Relaxed crystal structures

NaMn2Mo2O10H3 (C2/m), relaxed in r2SCAN+rVV10:
{"group": "C2/m", "cell": {"a": 9.398, "b": 6.441, "c": 7.601, "beta": 115.98}, "sites": [["Na", "2a", 0, 0, 0], ["Mn", "4f", 0.25, 0.25, 0.5], ["Mo", "4i", 0.4161, 0, 0.2061], ["O", "4i", 0.1428, 0, 0.584], ["O", "4i", 0.2563, 0, 0.976], ["O", "4i", 0.3315, 0, 0.3807], ["O", "8j", 0.0361, 0.2776, 0.2353], ["H", "2c", 0, 0, 0.5], ["H", "4i", 0.1751, 0, 0.7257]]}

Sr2MnO3(OH) (P21), relaxed in r2SCAN+rVV10:
{"group": "P2_1", "cell": {"a": 3.775, "b": 3.763, "c": 13.839, "beta": 95.04}, "sites": [["Sr", "2a", 0.7815, 0.75, 0.097], ["Sr", "2a", 0.8751, 0.7523, 0.3677], ["Mn", "2a", 0.3241, 0.2502, 0.2274], ["O", "2a", 0.2759, 0.2498, 0.0807], ["O", "2a", 0.3325, 0.7499, 0.2483], ["O", "2a", 0.8296, 0.2506, 0.2465], ["O", "2a", 0.3099, 0.2173, 0.4427], ["H", "2a", 0.4628, 0.3855, 0.4811]]}

Sr2MnO3F (P4/nmm), relaxed in r2SCAN+rVV10:
{"group": "P4/nmm", "origin": 2, "cell": {"a": 3.754, "c": 13.461}, "sites": [["Sr", "2c", 0.25, 0.25, 0.0995], ["Sr", "2c", 0.25, 0.25, 0.3782], ["Mn", "2c", 0.25, 0.25, 0.7667], ["O", "2c", 0.25, 0.25, 0.9172], ["O", "4f", 0.75, 0.25, 0.2547], ["F", "2c", 0.25, 0.25, 0.5629]]}

Sr3Mn2O5(OH)2 (C2), relaxed in r2SCAN+rVV10:
{"group": "C2", "cell": {"a": 22.742, "b": 3.781, "c": 3.795, "beta": 93.33}, "sites": [["Sr", "2b", 0, 0.5, 0.5], ["Sr", "4c", 0.1702, 0.503, 0.5519], ["Mn", "4c", 0.087, 0.0005, 0.029], ["O", "2a", 0, -0.0001, 0], ["O", "4c", 0.0999, 0.5001, 0.0313], ["O", "4c", 0.0961, 0.001, 0.5329], ["O", "4c", 0.2154, 0.9689, 0.1599], ["H", "4c", 0.2384, 0.1374, 0.0278]]}

PbMn2V2O8(OH)2 (C2/m), relaxed in r2SCAN+rVV10:
{"group": "C2/m", "cell": {"a": 9.352, "b": 6.236, "c": 7.644, "beta": 118.67}, "sites": [["Pb", "2a", 0, 0, 0], ["Mn", "4f", 0.25, 0.25, 0.5], ["V", "4i", 0.4178, 0, 0.2127], ["O", "4i", 0.1776, 0, 0.5816], ["O", "4i", 0.278, 0, 0.9744], ["O", "4i", 0.3122, 0, 0.3467], ["O", "8j", 0.0415, 0.2746, 0.2649], ["H", "4i", 0.2141, 0, 0.7265]]}

Ba2MnO3(OH) (P21), relaxed in r2SCAN+rVV10:
{"group": "P2_1", "cell": {"a": 3.913, "b": 3.905, "c": 14.665, "beta": 95.34}, "sites": [["Ba", "2a", 0.7845, 0.75, 0.0988], ["Ba", "2a", 0.8788, 0.75, 0.3673], ["Mn", "2a", 0.328, 0.25, 0.2231], ["O", "2a", 0.2804, 0.25, 0.0872], ["O", "2a", 0.3354, 0.75, 0.2429], ["O", "2a", 0.8345, 0.2498, 0.2423], ["O", "2a", 0.3635, 0.2208, 0.4356], ["H", "2a", 0.4706, 0.3845, 0.48]]}

BaSrMnO3(OH) (P21), relaxed in r2SCAN+rVV10:
{"group": "P2_1", "cell": {"a": 3.796, "b": 3.79, "c": 14.632, "beta": 95.12}, "sites": [["Sr", "2a", 0.7818, 0.75, 0.0922], ["Ba", "2a", 0.8742, 0.7496, 0.3607], ["Mn", "2a", 0.3233, 0.25, 0.2129], ["O", "2a", 0.276, 0.25, 0.0758], ["O", "2a", 0.3299, 0.75, 0.2317], ["O", "2a", 0.8295, 0.2496, 0.231], ["O", "2a", 0.3684, 0.2267, 0.4334], ["H", "2a", 0.4697, 0.3883, 0.4809]]}

Ba3Mn2O5(OH)2 (C2), relaxed in r2SCAN+rVV10:
{"group": "C2", "cell": {"a": 24.29, "b": 3.866, "c": 3.854, "beta": 92.71}, "sites": [["Ba", "2b", 0, 0.5, 0.5], ["Ba", "4c", 0.1687, 0.4996, 0.5499], ["Mn", "4c", 0.0821, -0.0001, 0.0244], ["O", "2a", 0, 0, 0], ["O", "4c", 0.0941, 0.5, 0.0276], ["O", "4c", 0.0919, -0.0004, 0.5274], ["O", "4c", 0.2106, 0.9739, 0.097], ["H", "4c", 0.2382, 0.1372, 0.0186]]}

Ba3MnFeO5(OH)2 (P1), relaxed in r2SCAN+rVV10:
{"group": "P1", "cell": {"a": 3.931, "b": 3.887, "c": 12.083, "alpha": 80.78, "beta": 92.81, "gamma": 89.99}, "sites": [["Ba", "1a", 0.5, 0.5, 0], ["Ba", "1a", 0.5507, 0.3302, 0.3396], ["Ba", "1a", 0.4507, 0.6676, 0.6647], ["Mn", "1a", 0.025, 0.9169, 0.1669], ["Fe", "1a", 0.9762, 0.0793, 0.8408], ["O", "1a", -0.0001, 0.0005, 0.9991], ["O", "1a", 0.0271, 0.408, 0.1847], ["O", "1a", 0.5281, 0.9069, 0.1862], ["O", "1a", 0.9724, 0.5937, 0.8119], ["O", "1a", 0.4723, 0.0915, 0.8158], ["O", "1a", 0.0972, 0.7656, 0.4173], ["O", "1a", 0.8984, 0.1804, 0.5764], ["H", "1a", 0.0201, 0.8979, 0.4742], ["H", "1a", 0.9828, 0.3751, 0.5237]]}

Sr3CaMn2O6(OH)2 (P1), relaxed in r2SCAN+rVV10:
{"group": "P1", "cell": {"a": 3.751, "b": 3.739, "c": 13.727, "alpha": 90.01, "beta": 94.97, "gamma": 89.99}, "sites": [["Ca", "1a", 0.781, 0.75, 0.0951], ["Sr", "1a", 0.2205, 0.2493, 0.9065], ["Sr", "1a", 0.8716, 0.7514, 0.3648], ["Sr", "1a", 0.1288, 0.2509, 0.6339], ["Mn", "1a", 0.3222, 0.2495, 0.2239], ["Mn", "1a", 0.6791, 0.7493, 0.7772], ["O", "1a", 0.2749, 0.2482, 0.0794], ["O", "1a", 0.7272, 0.7491, 0.9268], ["O", "1a", 0.3301, 0.7493, 0.2443], ["O", "1a", 0.671, 0.2491, 0.7557], ["O", "1a", 0.8274, 0.2499, 0.2419], ["O", "1a", 0.1734, 0.7496, 0.7572], ["O", "1a", 0.3115, 0.2158, 0.4419], ["O", "1a", 0.685, 0.7171, 0.5599], ["H", "1a", 0.4623, 0.3852, 0.4813], ["H", "1a", 0.5368, 0.8846, 0.5191]]}
